Relaxed crystal structures

Cs2HfCl4F2 (C2/m), relaxed in r2SCAN+rVV10:
{"group": "C2/m", "cell": {"a": 9.923, "b": 10.222, "c": 7.144, "beta": 134.58}, "sites": [["Cs", "4g", 0, 0.2163, 0], ["Hf", "2c", 0, 0, 0.5], ["Cl", "4h", 0, 0.2419, 0.5], ["Cl", "4i", 0.2857, 0, 0.9772], ["F", "4i", 0.1516, 0, 0.4158]]}

Cs2HfF6 (P-3m1), relaxed in r2SCAN+rVV10:
{"group": "P-3m1", "cell": {"a": 6.32, "c": 4.887}, "sites": [["Cs", "2d", "1/3", "2/3", 0.7016], ["Hf", "1a", 0, 0, 0], ["F", "6i", 0.1528, -0.1528, 0.2259]]}

CsHfOF3 (Pmmm), relaxed in r2SCAN+rVV10:
{"group": "Pmmm", "cell": {"a": 3.983, "b": 4.141, "c": 6.706}, "sites": [["Cs", "1h", 0.5, 0.5, 0.5], ["Hf", "1a", 0, 0, 0], ["O", "1b", 0.5, 0, 0], ["F", "1e", 0, 0.5, 0], ["F", "2q", 0, 0, 0.3014]]}

CsHfOF3 (P-62m), relaxed in r2SCAN+rVV10:
{"group": "P-62m", "cell": {"a": 9.829, "c": 3.992}, "sites": [["Cs", "3g", 0.5813, 0, 0.5], ["Hf", "3f", 0.2404, 0, 0], ["O", "3g", 0.2288, 0, 0.5], ["F", "3f", 0.8234, 0, 0], ["F", "6j", 0.4638, 0.17, 0]]}

CsHf2Se3F3 (P-3), relaxed in r2SCAN+rVV10:
{"group": "P-3", "cell": {"a": 6.497, "c": 11.622}, "sites": [["Cs", "2d", "1/3", "2/3", 0.9053], ["Hf", "1a", 0, 0, 0], ["Hf", "1b", 0, 0, 0.5], ["Hf", "2d", "1/3", "2/3", 0.4984], ["Se", "6g", 0.3332, 0.0006, 0.3658], ["F", "6g", 0.1215, -0.1727, 0.0959]]}

CsHfIO6 (Imma), relaxed in r2SCAN+rVV10:
{"group": "Imma", "cell": {"a": 7.288, "b": 7.428, "c": 10.482}, "sites": [["Cs", "4e", 0, 0.25, 0.6352], ["Hf", "4a", 0, 0, 0], ["I", "4c", 0.25, 0.25, 0.25], ["O", "4e", 0, 0.25, 0.9285], ["O", "4e", 0, 0.25, 0.3167], ["O", "16j", 0.2026, 0.0709, 0.133]]}

CsHfIO6 (Imma), relaxed in r2SCAN:
{"group": "Imma", "cell": {"a": 7.311, "b": 7.456, "c": 10.523}, "sites": [["Cs", "4e", 0, 0.25, 0.636], ["Hf", "4a", 0, 0, 0], ["I", "4c", 0.25, 0.25, 0.25], ["O", "4e", 0, 0.25, 0.9297], ["O", "4e", 0, 0.25, 0.3166], ["O", "16j", 0.2019, 0.0714, 0.1333]]}

CsHfIO6 (P4122), relaxed in r2SCAN+rVV10:
{"group": "P4_122", "cell": {"a": 7.378, "c": 10.481}, "sites": [["Cs", "4c", 0.2457, 0.2457, 0.375], ["Hf", "4a", 0, 0.2408, 0], ["I", "4b", 0.5, 0.2507, 0], ["O", "4c", 0.9469, 0.9469, 0.375], ["O", "4c", 0.5498, 0.5498, 0.375], ["O", "8d", 0.7323, 0.272, 0.9363], ["O", "8d", 0.9247, 0.449, 0.1318]]}

CsHfReO6 (Imma), relaxed in r2SCAN:
{"group": "Imma", "cell": {"a": 7.291, "b": 7.517, "c": 10.638}, "sites": [["Cs", "4e", 0, 0.25, 0.6381], ["Hf", "4a", 0, 0, 0], ["Re", "4c", 0.25, 0.25, 0.25], ["O", "4e", 0, 0.25, 0.9304], ["O", "4e", 0, 0.25, 0.3023], ["O", "16j", 0.1967, 0.0768, 0.1331]]}

CsHfIO6 (P312), relaxed in r2SCAN+rVV10:
{"group": "P312", "cell": {"a": 5.38, "c": 6.593}, "sites": [["Cs", "1a", 0, 0, 0], ["Hf", "1d", "1/3", "2/3", 0.5], ["I", "1f", "2/3", "1/3", 0.5], ["O", "6l", 0.4021, 0.028, 0.3354]]}

CsHfIO6 (P2/c), relaxed in r2SCAN+rVV10:
{"group": "P2/n", "cell": {"a": 7.355, "b": 7.402, "c": 10.451, "beta": 90.82}, "sites": [["Cs", "4g", 0.0068, 0.754, 0.6222], ["Hf", "2a", 0, 0, 0], ["Hf", "2f", 0.75, 0.7641, 0.25], ["I", "2c", 0, 0.5, 0], ["I", "2e", 0.25, 0.7455, 0.25], ["O", "4g", 0.7973, 0.9441, 0.1197], ["O", "4g", 0.1952, 0.5511, 0.1275], ["O", "4g", -0.0037, 0.7325, 0.9346], ["O", "4g", 0.0187, 0.7267, 0.3136], ["O", "4g", 0.1963, 0.9223, 0.1328], ["O", "4g", 0.8168, 0.551, 0.1124]]}
